Relaxed structures from a DFT study of C on N's site next to S on N's site in BN (F-43m)

They can include metastable forms, forms that only their symmetry keeps from distorting, and reference structures, such as a clean host or a free molecule. Many lattices were held, and may come from another functional. Learned potentials proposed many of the starting structures, and made any amorphous part.

A supercell with the defect (108 B, 1 C, 106 N and 1 S atoms, charge +1, net moment 1 μB), relaxed in r2SCAN:
216
Lattice="0 10.8294 0 -10.8294 0 0 0 0 10.8294" pbc="T T T"
B -0.032 0.013 0.005
B -0.007 3.613 -0.001
B -1.814 5.405 -0.001
B -3.607 7.215 -0.001
B -1.811 9.025 0.003
N -6.288 0.934 0.893
N -2.712 0.906 0.904
N -9.965 0.96 0.927
N -8.121 2.717 0.904
N -4.504 2.718 0.901
N -0.918 2.723 0.906
N -9.931 4.511 0.904
N -6.314 4.512 0.902
N -2.712 4.512 0.903
N -8.122 6.307 0.902
N -4.503 6.307 0.903
N -0.917 6.3 0.904
N -9.963 8.068 0.905
N -6.288 8.089 0.908
N -2.71 8.118 0.903
S -8.148 9.925 0.876
N -4.51 9.927 0.901
N -0.923 9.93 0.917
B -5.395 0.002 1.804
B -1.816 0.003 1.813
B -7.22 1.827 1.805
B -3.608 1.81 1.806
B -0.032 1.841 1.816
B -9.029 3.617 1.81
B -5.411 3.613 1.805
B -1.814 3.616 1.807
B -7.216 5.406 1.809
B -3.606 5.409 1.807
B -0.008 5.406 1.809
B -9.031 7.186 1.811
B -5.388 7.19 1.811
B -1.812 7.213 1.807
B -3.606 9.021 1.809
B -0.029 9.023 1.806
B -9.162 0.13 1.926
B -7.102 8.895 1.923
N -8.131 0.933 2.737
N -4.512 0.903 2.708
N -0.917 0.911 2.717
N -9.935 2.723 2.719
N -6.317 2.71 2.708
N -2.712 2.71 2.71
N -8.122 4.512 2.71
N -4.511 4.51 2.709
N -0.908 4.513 2.712
N -9.93 6.308 2.713
N -6.312 6.307 2.713
N -2.709 6.314 2.711
N -8.117 8.089 2.737
N -4.505 8.115 2.713
N -0.909 8.118 2.711
N -9.964 9.935 2.739
N -6.292 9.921 2.732
N -2.713 9.926 2.714
B -7.221 0.002 3.629
B -3.608 0 3.615
B -0.031 0.008 3.637
B -9.034 1.834 3.637
B -5.414 1.806 3.611
B -1.813 1.81 3.616
B -7.219 3.613 3.614
B -3.611 3.609 3.612
B -0.008 3.617 3.618
B -9.027 5.409 3.616
B -5.41 5.407 3.614
B -1.808 5.413 3.613
B -7.214 7.19 3.636
B -3.605 7.212 3.615
B -0.004 7.217 3.613
B -9.03 9.024 3.63
B -5.389 9.013 3.635
B -1.811 9.023 3.616
N -9.935 0.909 4.522
N -6.316 0.903 4.513
N -2.711 0.904 4.516
N -8.123 2.717 4.52
N -4.513 2.707 4.511
N -0.908 2.711 4.516
N -9.93 4.515 4.516
N -6.315 4.51 4.513
N -2.709 4.512 4.514
N -8.122 6.307 4.521
N -4.51 6.314 4.515
N -0.904 6.317 4.514
N -9.929 8.121 4.515
N -6.312 8.115 4.52
N -2.707 8.119 4.516
N -8.123 9.926 4.515
N -4.504 9.926 4.521
N -0.914 9.927 4.524
B -9.027 0.006 5.42
B -5.409 0 5.417
B -1.809 0.002 5.421
B -7.219 1.809 5.417
B -3.61 1.806 5.415
B -0.006 1.812 5.42
B -9.027 3.616 5.417
B -5.413 3.609 5.413
B -1.808 3.61 5.416
B -7.218 5.408 5.418
B -3.61 5.411 5.415
B -0.004 5.412 5.414
B -9.025 7.215 5.417
B -5.409 7.212 5.419
B -1.807 7.215 5.414
B -7.215 9.021 5.419
B -3.604 9.019 5.42
B -0.003 9.025 5.42
N -8.12 0.906 6.313
N -4.508 0.904 6.314
N -0.905 0.904 6.319
N -9.93 2.715 6.313
N -6.314 2.71 6.313
N -2.708 2.708 6.316
N -8.121 4.512 6.313
N -4.511 4.512 6.315
N -0.905 4.513 6.316
N -9.929 6.312 6.314
N -6.314 6.314 6.316
N -2.708 6.316 6.317
N -8.121 8.118 6.315
N -4.508 8.119 6.318
N -0.903 8.12 6.319
N -9.927 9.927 6.318
N -6.311 9.926 6.311
N -2.704 9.927 6.321
B -10.825 0.007 7.219
B -7.212 0.003 7.208
B -3.603 0.002 7.215
B -9.026 1.816 7.21
B -5.408 1.81 7.211
B -1.805 1.807 7.219
B -7.217 3.616 7.21
B -3.609 3.61 7.216
B -0.003 3.61 7.217
B -9.025 5.405 7.21
B -5.412 5.413 7.217
B -1.809 5.409 7.216
B -7.217 7.213 7.212
B -3.611 7.215 7.217
B -0.007 7.203 7.207
B -9.021 9.025 7.214
B -5.409 9.023 7.213
B -1.81 9.014 7.215
N -9.925 0.923 8.104
N -6.307 0.911 8.108
N -2.705 0.904 8.119
N -8.119 2.723 8.106
N -4.508 2.711 8.117
N -0.905 2.711 8.119
N -9.93 4.509 8.117
N -6.313 4.513 8.116
N -2.709 4.513 8.119
N -8.121 6.3 8.107
N -4.511 6.317 8.12
N -0.906 6.312 8.119
N -9.928 8.105 8.111
N -6.314 8.118 8.116
N -2.706 8.119 8.121
N -8.107 9.93 8.102
N -4.501 9.927 8.111
N -0.898 9.931 8.127
B -9.019 0.014 8.994
B -5.387 0.009 8.993
B -1.806 0.007 9.029
B -7.208 1.842 8.993
B -3.604 1.812 9.018
B -0.003 1.808 9.021
B -9.025 3.613 9.017
B -5.406 3.617 9.017
B -1.808 3.61 9.021
B -7.216 5.406 9.017
B -3.611 5.412 9.021
B -0.007 5.402 9.018
B -9.028 7.176 8.992
B -5.412 7.217 9.02
B -1.818 7.203 9.018
B -7.218 9.023 8.995
B -3.605 9.025 9.021
B -0.037 8.96 8.989
N -4.503 0.909 9.919
N -0.922 0.923 9.929
N -8.097 0.96 9.889
N -9.929 2.713 9.925
N -6.305 2.723 9.919
N -2.712 2.715 9.924
N -8.121 4.511 9.924
N -4.509 4.515 9.923
N -0.908 4.509 9.924
N -9.934 6.299 9.92
N -6.312 6.308 9.924
N -2.711 6.312 9.925
N -8.119 8.068 9.891
N -4.509 8.121 9.925
N -0.914 8.105 9.925
N -6.285 9.935 9.89
N -2.707 9.927 9.927
C -9.925 9.974 9.929
B -7.098 0.131 10.692
B -9.164 8.834 10.689
B -3.604 0.006 10.826
B -9.027 1.832 10.827
B -5.387 1.834 10.82
B -1.815 1.816 10.827
B -7.214 3.617 10.825
B -3.607 3.616 10.827
B -9.028 5.403 10.826
B -5.408 5.408 10.827
B -7.213 7.186 10.823
B -0.032 7.176 10.826
B -5.394 9.024 10.824

A supercell with the defect (48 B, 1 C, 46 N and 1 S atoms, charge +1, net moment 1 μB), relaxed in r2SCAN:
96
Lattice="7.2196 -3.6098 3.6098 7.2196 -1.8049 -5.4147 0 9.0245 -1.8049" pbc="T T T"
B 7.331 7.086 -7.101
N 6.319 6.283 -6.29
B 7.216 1.823 -5.417
B 9.027 3.609 -5.41
B 7.226 5.39 -5.39
B 5.409 7.22 -5.397
N 8.132 -0.911 -4.495
N 6.307 0.929 -4.49
N 9.911 0.885 -4.514
N 8.122 2.705 -4.514
N 11.693 2.651 -4.511
N 6.32 4.503 -4.505
N 9.914 4.513 -4.496
N 4.513 6.317 -4.511
B 10.816 -3.596 -3.59
B 9.04 -1.808 -3.588
B 7.211 0.002 -3.596
B 10.824 -0.003 -3.609
B 5.405 1.825 -3.596
B 9.016 1.802 -3.611
B 12.628 1.772 -3.603
B 7.218 3.606 -3.609
B 10.801 3.607 -3.608
B 5.417 5.416 -3.611
B 9.02 5.412 -3.604
B 3.617 7.225 -3.607
N 8.127 -2.71 -2.705
N 11.699 -2.65 -2.684
N 6.316 -0.9 -2.711
N 9.921 -0.89 -2.702
N 13.54 -0.895 -2.707
N 4.505 0.909 -2.709
N 8.118 0.905 -2.711
N 11.73 0.896 -2.704
N 6.318 2.702 -2.714
N 9.921 2.703 -2.706
N 4.515 4.496 -2.719
N 8.119 4.509 -2.705
N 11.697 4.518 -2.678
N 2.727 6.32 -2.701
N 6.33 6.322 -2.726
B 7.223 -1.804 -1.811
B 10.81 -1.771 -1.797
B 5.409 0.011 -1.812
B 9.02 0.01 -1.811
B 12.632 0.002 -1.8
B 3.603 1.802 -1.811
B 7.217 1.806 -1.813
B 10.826 1.807 -1.805
B 1.818 3.624 -1.818
B 5.409 3.572 -1.833
B 9.019 3.609 -1.804
B 3.602 5.35 -1.83
B 7.214 5.415 -1.83
B 1.835 7.197 -1.791
B 12.498 -3.482 -1.685
N 9.926 -2.7 -0.905
N 4.516 -0.88 -0.922
N 8.127 -0.891 -0.915
N 11.729 -0.892 -0.899
N 2.702 0.9 -0.905
N 6.319 0.918 -0.918
N 9.929 0.907 -0.905
N 0.924 2.732 -0.914
N 4.504 2.693 -0.909
N 8.127 2.705 -0.903
N 2.709 4.502 -0.904
N 6.313 4.462 -0.937
N 9.917 4.512 -0.895
N 0.912 6.31 -0.898
C 4.512 6.374 -0.906
B 5.272 5.212 -0.133
B 10.802 -3.604 0.021
B 5.423 -1.786 -0.03
B 9.039 -1.796 -0.028
B 3.611 -0.001 -0.001
B 7.226 0.036 -0.032
B 10.828 -0.001 -0.012
B 1.807 1.796 -0.004
B 5.41 1.8 -0.007
B 9.031 1.801 -0.007
B 3.577 3.567 -0.003
B 7.224 3.578 -0.002
N 8.146 -2.7 0.868
N 2.7 -0.889 0.907
N 9.93 -0.898 0.895
N 6.342 -0.842 0.862
N 4.511 0.905 0.9
N 8.135 0.917 0.895
N 6.317 2.7 0.902
N 8.144 4.479 0.908
B 7.332 -1.677 1.666
B 9.032 -3.611 1.805
B 5.414 0.025 1.802
B 7.227 1.806 1.805
S 6.28 -2.711 2.673

A supercell with the defect (48 B, 1 C, 46 N and 1 S atoms, charge +1, net moment 1 μB), relaxed in HSE06:
96
Lattice="7.2196 -3.6098 3.6098 7.2196 -1.8049 -5.4147 0 9.0245 -1.8049" pbc="T T T"
B 7.33 7.085 -7.102
N 6.319 6.282 -6.29
B 7.216 1.822 -5.417
B 9.026 3.61 -5.409
B 7.226 5.39 -5.39
B 5.41 7.22 -5.398
N 8.132 -0.91 -4.495
N 6.307 0.929 -4.49
N 9.911 0.885 -4.514
N 11.694 2.649 -4.51
N 8.123 2.705 -4.514
N 6.319 4.503 -4.505
N 9.913 4.514 -4.496
N 4.513 6.317 -4.511
B 10.809 -3.59 -3.587
B 9.038 -1.806 -3.589
B 7.211 0.002 -3.598
B 10.824 -0.003 -3.608
B 5.405 1.824 -3.596
B 9.016 1.802 -3.611
B 12.629 1.773 -3.603
B 7.218 3.606 -3.609
B 10.802 3.607 -3.608
B 5.418 5.417 -3.612
B 9.019 5.413 -3.603
B 3.619 7.225 -3.607
N 8.127 -2.71 -2.704
N 11.698 -2.649 -2.683
N 6.316 -0.899 -2.711
N 9.921 -0.889 -2.702
N 13.54 -0.895 -2.707
N 4.505 0.909 -2.71
N 8.118 0.905 -2.712
N 11.73 0.896 -2.703
N 6.318 2.701 -2.714
N 9.922 2.703 -2.707
N 4.515 4.496 -2.718
N 8.119 4.509 -2.705
N 11.697 4.518 -2.678
N 2.731 6.317 -2.697
N 6.331 6.323 -2.726
B 7.224 -1.803 -1.812
B 10.809 -1.77 -1.796
B 5.41 0.012 -1.813
B 9.02 0.01 -1.811
B 12.632 0.002 -1.8
B 3.602 1.801 -1.81
B 7.218 1.807 -1.813
B 10.827 1.806 -1.805
B 1.816 3.623 -1.818
B 5.41 3.571 -1.833
B 9.02 3.609 -1.803
B 3.592 5.34 -1.839
B 7.214 5.415 -1.829
B 1.834 7.198 -1.79
B 12.496 -3.48 -1.684
N 9.926 -2.7 -0.905
N 4.517 -0.881 -0.922
N 8.127 -0.891 -0.915
N 11.729 -0.892 -0.899
N 2.702 0.9 -0.905
N 6.319 0.918 -0.919
N 9.929 0.907 -0.905
N 0.924 2.732 -0.914
N 4.504 2.693 -0.909
N 8.129 2.704 -0.903
N 2.71 4.502 -0.903
N 6.315 4.459 -0.936
N 9.918 4.511 -0.894
N 0.912 6.31 -0.897
C 4.521 6.38 -0.896
B 5.268 5.205 -0.138
B 10.802 -3.604 0.021
B 5.428 -1.78 -0.035
B 9.039 -1.797 -0.028
B 3.611 0 -0.001
B 7.227 0.037 -0.033
B 10.827 -0.002 -0.012
B 1.807 1.796 -0.004
B 5.411 1.8 -0.006
B 9.031 1.801 -0.007
B 3.578 3.566 -0.003
B 7.225 3.578 -0.002
N 8.146 -2.7 0.868
N 2.7 -0.888 0.908
N 9.93 -0.898 0.895
N 6.342 -0.841 0.861
N 4.511 0.906 0.9
N 8.135 0.917 0.895
N 6.318 2.699 0.902
N 8.146 4.478 0.909
B 7.333 -1.675 1.663
B 9.032 -3.612 1.806
B 5.414 0.025 1.802
B 7.227 1.806 1.805
S 6.278 -2.711 2.67

A supercell with the defect (48 B, 1 C, 46 N and 1 S atoms, charge +1, net moment 1 μB), relaxed in PBEsol:
96
Lattice="7.2196 -3.6098 3.6098 7.2196 -1.8049 -5.4147 0 9.0245 -1.8049" pbc="T T T"
B 7.332 7.086 -7.099
N 6.316 6.283 -6.291
B 7.216 1.822 -5.417
B 9.029 3.608 -5.411
B 7.227 5.39 -5.39
B 5.408 7.22 -5.397
N 8.132 -0.91 -4.495
N 6.309 0.929 -4.49
N 9.911 0.884 -4.513
N 8.122 2.705 -4.513
N 11.691 2.652 -4.51
N 6.319 4.503 -4.506
N 9.914 4.514 -4.497
N 4.513 6.317 -4.511
B 10.817 -3.599 -3.589
B 9.041 -1.809 -3.587
B 7.211 0.002 -3.597
B 10.824 -0.003 -3.609
B 5.405 1.825 -3.596
B 9.016 1.802 -3.611
B 12.628 1.774 -3.603
B 7.219 3.606 -3.609
B 10.803 3.607 -3.608
B 5.416 5.416 -3.61
B 9.02 5.412 -3.604
B 3.617 7.224 -3.606
N 8.127 -2.71 -2.705
N 11.699 -2.651 -2.687
N 6.316 -0.9 -2.711
N 9.921 -0.89 -2.702
N 13.54 -0.896 -2.708
N 4.505 0.908 -2.709
N 8.118 0.905 -2.711
N 11.729 0.895 -2.704
N 6.319 2.702 -2.714
N 9.921 2.703 -2.706
N 4.514 4.497 -2.72
N 8.119 4.509 -2.706
N 11.697 4.516 -2.678
N 2.722 6.321 -2.706
N 6.331 6.322 -2.725
B 7.223 -1.804 -1.811
B 10.811 -1.771 -1.796
B 5.41 0.011 -1.812
B 9.02 0.011 -1.81
B 12.633 0.002 -1.801
B 3.602 1.802 -1.811
B 7.218 1.807 -1.813
B 10.826 1.806 -1.804
B 1.818 3.625 -1.817
B 5.408 3.573 -1.834
B 9.02 3.609 -1.804
B 3.609 5.36 -1.82
B 7.214 5.415 -1.828
B 1.836 7.197 -1.792
B 12.497 -3.482 -1.683
N 9.927 -2.701 -0.905
N 4.516 -0.881 -0.921
N 8.127 -0.891 -0.914
N 11.729 -0.893 -0.899
N 2.702 0.9 -0.905
N 6.319 0.918 -0.919
N 9.929 0.907 -0.905
N 0.924 2.732 -0.912
N 4.504 2.694 -0.909
N 8.127 2.705 -0.904
N 2.707 4.502 -0.904
N 6.315 4.463 -0.938
N 9.917 4.512 -0.895
N 0.91 6.311 -0.899
C 4.505 6.369 -0.914
B 5.273 5.214 -0.133
B 10.802 -3.604 0.021
B 5.427 -1.787 -0.026
B 9.039 -1.796 -0.027
B 3.612 -0.001 -0.001
B 7.227 0.037 -0.031
B 10.828 0 -0.01
B 1.806 1.796 -0.004
B 5.41 1.801 -0.007
B 9.033 1.802 -0.005
B 3.576 3.568 -0.004
B 7.225 3.579 -0.003
N 8.147 -2.701 0.868
N 2.699 -0.888 0.905
N 9.93 -0.898 0.895
N 6.341 -0.842 0.862
N 4.511 0.905 0.9
N 8.135 0.917 0.895
N 6.316 2.701 0.901
N 8.143 4.481 0.906
B 7.333 -1.676 1.665
B 9.032 -3.611 1.804
B 5.414 0.023 1.801
B 7.227 1.806 1.804
S 6.28 -2.713 2.673

A supercell with the defect (48 B, 1 C, 46 N and 1 S atoms, charge +1, net moment 1 μB), relaxed in RPBE:
96
Lattice="7.2196 -3.6098 3.6098 7.2196 -1.8049 -5.4147 0 9.0245 -1.8049" pbc="T T T"
B 7.331 7.086 -7.1
N 6.316 6.284 -6.291
B 7.216 1.822 -5.417
B 9.028 3.608 -5.411
B 7.227 5.39 -5.39
B 5.409 7.22 -5.398
N 8.132 -0.909 -4.495
N 6.309 0.929 -4.49
N 9.911 0.885 -4.513
N 8.122 2.705 -4.513
N 11.692 2.653 -4.51
N 6.319 4.503 -4.506
N 9.914 4.513 -4.498
N 4.513 6.317 -4.511
B 10.818 -3.6 -3.59
B 9.041 -1.809 -3.587
B 7.211 0.002 -3.597
B 10.824 -0.003 -3.609
B 5.405 1.825 -3.596
B 9.016 1.802 -3.611
B 12.628 1.774 -3.603
B 7.219 3.606 -3.609
B 10.803 3.607 -3.608
B 5.416 5.416 -3.61
B 9.02 5.412 -3.604
B 3.617 7.225 -3.606
N 8.127 -2.71 -2.705
N 11.699 -2.652 -2.687
N 6.316 -0.9 -2.711
N 9.921 -0.89 -2.702
N 13.54 -0.896 -2.708
N 4.505 0.908 -2.709
N 8.118 0.905 -2.711
N 11.729 0.896 -2.704
N 6.319 2.702 -2.714
N 9.922 2.703 -2.706
N 4.515 4.497 -2.72
N 8.119 4.509 -2.706
N 11.697 4.516 -2.678
N 2.723 6.321 -2.705
N 6.331 6.322 -2.725
B 7.223 -1.804 -1.811
B 10.811 -1.771 -1.796
B 5.41 0.011 -1.812
B 9.02 0.01 -1.81
B 12.633 0.002 -1.801
B 3.602 1.802 -1.81
B 7.218 1.807 -1.813
B 10.827 1.806 -1.804
B 1.818 3.625 -1.817
B 5.408 3.574 -1.833
B 9.02 3.609 -1.804
B 3.609 5.36 -1.82
B 7.214 5.415 -1.829
B 1.836 7.197 -1.792
B 12.498 -3.483 -1.684
N 9.926 -2.701 -0.905
N 4.515 -0.881 -0.921
N 8.127 -0.891 -0.914
N 11.729 -0.893 -0.899
N 2.701 0.9 -0.905
N 6.319 0.918 -0.918
N 9.929 0.907 -0.905
N 0.924 2.732 -0.912
N 4.504 2.694 -0.909
N 8.127 2.705 -0.904
N 2.707 4.502 -0.904
N 6.315 4.463 -0.938
N 9.917 4.512 -0.895
N 0.911 6.311 -0.899
C 4.505 6.369 -0.914
B 5.272 5.216 -0.133
B 10.803 -3.604 0.021
B 5.425 -1.788 -0.026
B 9.039 -1.796 -0.027
B 3.612 -0.001 -0.001
B 7.227 0.036 -0.031
B 10.828 0 -0.01
B 1.807 1.796 -0.004
B 5.41 1.801 -0.007
B 9.033 1.802 -0.005
B 3.577 3.568 -0.004
B 7.225 3.579 -0.002
N 8.147 -2.702 0.868
N 2.7 -0.889 0.905
N 9.93 -0.898 0.895
N 6.34 -0.842 0.862
N 4.511 0.905 0.9
N 8.135 0.917 0.895
N 6.316 2.701 0.901
N 8.143 4.48 0.906
B 7.332 -1.677 1.666
B 9.032 -3.611 1.804
B 5.414 0.023 1.802
B 7.227 1.806 1.805
S 6.28 -2.713 2.673
